Relaxed structures from a DFT study of Zn substituting for Al at the Σ3 (112)[1-10] symmetric tilt grain boundary in CsCl-type NiAl

They can include metastable forms and reference structures, such as a clean host or a free molecule. Learned potentials proposed many of the starting structures, and made any amorphous part.

A bicrystal and its third vector (Al87Ni88Zn), relaxed in r2SCAN:
176
Lattice="8.0999 4.9602 -0.0024 -8.0999 4.9602 -0.0023 -0.0001 -0.0122 25.9573" pbc="T T T"
Al -1.013 0.849 0.001
Ni -5.063 3.334 0.002
Ni -1.013 3.335 0.001
Ni 3.037 3.334 -0.001
Al -5.063 5.809 -0.003
Al -1.013 5.809 -0.002
Al 3.037 5.808 -0.001
Ni -1.013 8.295 0
Al -3.038 2.492 1.306
Al 1.012 2.492 1.304
Ni -7.088 4.938 1.263
Ni -3.038 4.938 1.262
Ni 1.012 4.938 1.26
Ni 5.062 4.938 1.263
Al -3.038 7.452 1.304
Al 1.012 7.452 1.304
Ni -1.013 1.658 2.354
Al -5.063 4.148 2.386
Al -1.013 4.148 2.385
Al 3.037 4.148 2.384
Ni -5.064 6.617 2.351
Ni -1.013 6.618 2.353
Ni 3.037 6.617 2.353
Al -1.013 9.109 2.385
Al 1.011 0.838 3.562
Ni -3.037 3.336 3.582
Ni 1.011 3.336 3.58
Ni 5.062 3.335 3.584
Al -3.038 5.798 3.561
Al 1.012 5.798 3.561
Al 5.063 5.798 3.562
Ni 1.012 8.295 3.582
Al -1.013 2.493 4.729
Al 3.036 2.493 4.726
Ni -5.063 4.978 4.734
Ni -1.013 4.979 4.735
Ni 3.037 4.978 4.736
Ni 7.087 4.977 4.739
Al -1.013 7.454 4.728
Al 3.038 7.453 4.726
Ni 1.011 1.674 5.884
Al -3.038 4.145 5.914
Al 1.011 4.145 5.912
Al 5.062 4.145 5.916
Ni -3.039 6.634 5.882
Ni 1.013 6.634 5.882
Ni 5.063 6.634 5.884
Al 1.012 9.106 5.914
Al -1.013 0.816 7.073
Ni -5.061 3.289 7.098
Ni -1.013 3.288 7.1
Ni 3.035 3.289 7.096
Al -5.064 5.778 7.066
Al -1.013 5.778 7.065
Al 3.038 5.778 7.068
Ni -1.013 8.25 7.102
Ni -3.037 4.946 8.249
Ni 1.011 4.946 8.246
Al -3.038 2.47 8.256
Al 1.012 2.47 8.254
Ni -7.091 4.943 8.253
Ni 5.065 4.943 8.252
Al -3.039 7.431 8.251
Al 1.013 7.431 8.251
Ni -1.013 1.628 9.4
Al -5.062 4.13 9.42
Al -1.013 4.129 9.421
Al 3.036 4.13 9.418
Ni -5.061 6.591 9.396
Ni -1.013 6.585 9.374
Ni 3.034 6.591 9.399
Al -1.013 9.079 9.439
Al 1.013 0.82 10.596
Ni -3.039 3.314 10.625
Ni 1.013 3.314 10.622
Ni 5.043 3.314 10.613
Al -3.028 5.788 10.602
Al 1.001 5.788 10.602
Al 5.061 5.78 10.596
Ni 1.031 8.274 10.611
Al -1.013 2.485 11.675
Al 3.033 2.476 11.675
Ni -5.06 4.989 11.715
Ni -1.013 4.974 11.724
Ni 3.034 4.989 11.718
Ni 7.087 5.025 11.73
Zn -1.013 7.439 11.69
Al 3.041 7.436 11.675
Ni 1.009 1.62 12.979
Al -3.038 4.105 12.982
Al 1.012 4.105 12.98
Al 5.062 4.103 12.971
Ni -3.077 6.572 12.991
Ni 1.05 6.572 12.991
Ni 5.064 6.58 12.979
Al 1.012 9.063 12.969
Ni -5.064 4.966 14.237
Ni -1.013 4.958 14.244
Ni 3.038 4.966 14.24
Ni 7.087 4.959 14.238
Al -1.013 7.402 14.231
Al -1.013 2.446 14.285
Al 3.033 2.453 14.285
Al 3.04 7.413 14.285
Ni -3.037 3.286 15.335
Ni 1.01 3.286 15.333
Ni 5.07 3.285 15.321
Ni 1.003 8.245 15.319
Al 1.011 0.795 15.36
Al -3.038 5.757 15.361
Al 1.012 5.757 15.361
Al 5.062 5.755 15.36
Al -5.067 4.103 16.539
Al -1.013 4.105 16.542
Al 3.04 4.103 16.537
Ni -1.013 6.573 16.544
Al -1.013 9.061 16.531
Ni -1.013 1.605 16.563
Ni -5.066 6.566 16.559
Ni 3.039 6.566 16.561
Al -3.038 2.446 17.706
Al 1.011 2.446 17.704
Ni -7.091 4.919 17.712
Ni -3.04 4.921 17.712
Ni 1.014 4.921 17.709
Ni 5.065 4.919 17.712
Al -3.038 7.406 17.698
Al 1.011 7.406 17.698
Al -1.013 0.795 18.891
Ni -5.065 3.264 18.861
Ni -1.013 3.268 18.862
Ni 3.039 3.264 18.858
Al -5.065 5.753 18.886
Al -1.013 5.757 18.882
Al 3.038 5.753 18.888
Ni -1.013 8.227 18.854
Al -3.039 4.122 20.045
Al 1.012 4.122 20.043
Al 5.063 4.122 20.045
Al 1.011 9.082 20.043
Ni 1.012 1.651 20.075
Ni -3.038 6.611 20.07
Ni 1.011 6.611 20.07
Ni 5.062 6.611 20.075
Al -1.013 2.471 21.232
Al 3.037 2.469 21.229
Ni -5.064 4.954 21.217
Ni -1.014 4.956 21.216
Ni 3.037 4.954 21.219
Ni 7.086 4.956 21.22
Al -1.013 7.43 21.227
Al 3.036 7.429 21.229
Al 1.012 0.814 22.395
Ni -3.039 3.312 22.377
Ni 1.013 3.312 22.374
Ni 5.062 3.312 22.376
Al -3.038 5.775 22.393
Al 1.011 5.774 22.393
Al 5.061 5.774 22.395
Ni 1.011 8.272 22.374
Ni -1.013 1.634 23.605
Al -5.064 4.124 23.574
Al -1.013 4.125 23.573
Al 3.037 4.124 23.572
Ni -5.063 6.594 23.6
Ni -1.013 6.594 23.601
Ni 3.036 6.594 23.602
Al -1.013 9.084 23.572
Al -3.038 2.468 24.653
Al 1.012 2.468 24.651
Ni -7.088 4.914 24.698
Ni -3.038 4.914 24.696
Ni 1.012 4.914 24.694
Ni 5.062 4.914 24.698
Al -3.038 7.428 24.651
Al 1.011 7.428 24.651

A bicrystal and its third vector (Al43Ni44Zn), relaxed in r2SCAN:
88
Lattice="4.05 4.9602 -0.0057 -4.05 4.9602 -0.0057 0 -0.0296 25.9383" pbc="T T T"
Ni -1.013 3.327 0.007
Al -1.013 5.802 -0.005
Al 3.037 5.802 0.001
Ni -1.013 8.287 -0.004
Al 1.012 2.488 1.307
Ni -3.038 4.934 1.268
Ni 1.012 4.934 1.262
Al 1.012 7.448 1.307
Ni -1.013 6.614 2.349
Ni -1.013 1.654 2.359
Al -1.013 4.144 2.392
Al 3.037 4.144 2.386
Ni 1.013 3.334 3.581
Al -3.038 5.796 3.558
Al 1.013 5.796 3.563
Ni 1.012 8.294 3.581
Al -1.013 2.491 4.733
Ni -1.013 4.978 4.732
Ni 3.037 4.976 4.739
Al -1.013 7.452 4.724
Ni 1.012 1.672 5.885
Al -3.038 4.144 5.92
Al 1.013 4.144 5.914
Ni 1.013 6.632 5.885
Ni -1.013 3.287 7.1
Al -1.013 5.776 7.062
Al 3.037 5.776 7.07
Ni -1.013 8.25 7.095
Al 1.011 2.471 8.25
Al 1.013 7.431 8.25
Ni -3.041 4.944 8.257
Ni 1.015 4.944 8.251
Ni -1.013 1.631 9.403
Al -1.013 4.133 9.422
Al 3.037 4.126 9.436
Ni -1.013 6.591 9.368
Ni 0.999 3.323 10.601
Al -3.027 5.794 10.593
Al 1.002 5.794 10.599
Ni 1.026 8.283 10.601
Al -1.013 2.493 11.673
Ni -1.013 4.981 11.716
Ni 3.037 5.032 11.725
Zn -1.013 7.447 11.686
Ni 0.979 1.6 12.986
Al -3.04 4.09 12.969
Al 1.015 4.09 12.963
Ni 1.046 6.56 12.986
Ni -1.013 4.928 14.23
Ni 3.037 4.931 14.231
Al -1.013 7.373 14.219
Al -1.013 2.419 14.284
Ni 1.02 3.257 15.312
Al -3.036 5.728 15.344
Al 1.011 5.728 15.35
Ni 1.004 8.217 15.312
Al -1.013 4.07 16.53
Al 3.037 4.068 16.522
Ni -1.013 6.541 16.529
Ni -1.013 1.57 16.558
Al 1.014 2.411 17.687
Ni -3.039 4.882 17.699
Ni 1.013 4.882 17.693
Al 1.011 7.371 17.687
Ni -1.013 3.23 18.848
Ni -1.013 8.188 18.839
Al -1.013 5.719 18.863
Al 3.037 5.717 18.875
Al -3.038 4.086 20.033
Al 1.012 4.086 20.027
Ni 1.013 1.615 20.056
Ni 1.011 6.575 20.056
Al -1.013 2.432 21.218
Ni -1.013 4.918 21.197
Ni 3.037 4.918 21.205
Al -1.013 7.393 21.207
Ni 1.012 3.275 22.36
Al -3.037 5.736 22.372
Al 1.012 5.737 22.377
Ni 1.012 8.235 22.36
Ni -1.013 1.594 23.591
Al -1.013 4.084 23.56
Al 3.037 4.084 23.555
Ni -1.013 6.554 23.58
Al 1.012 2.427 24.634
Al 1.012 7.387 24.634
Ni -3.037 4.873 24.683
Ni 1.012 4.873 24.677
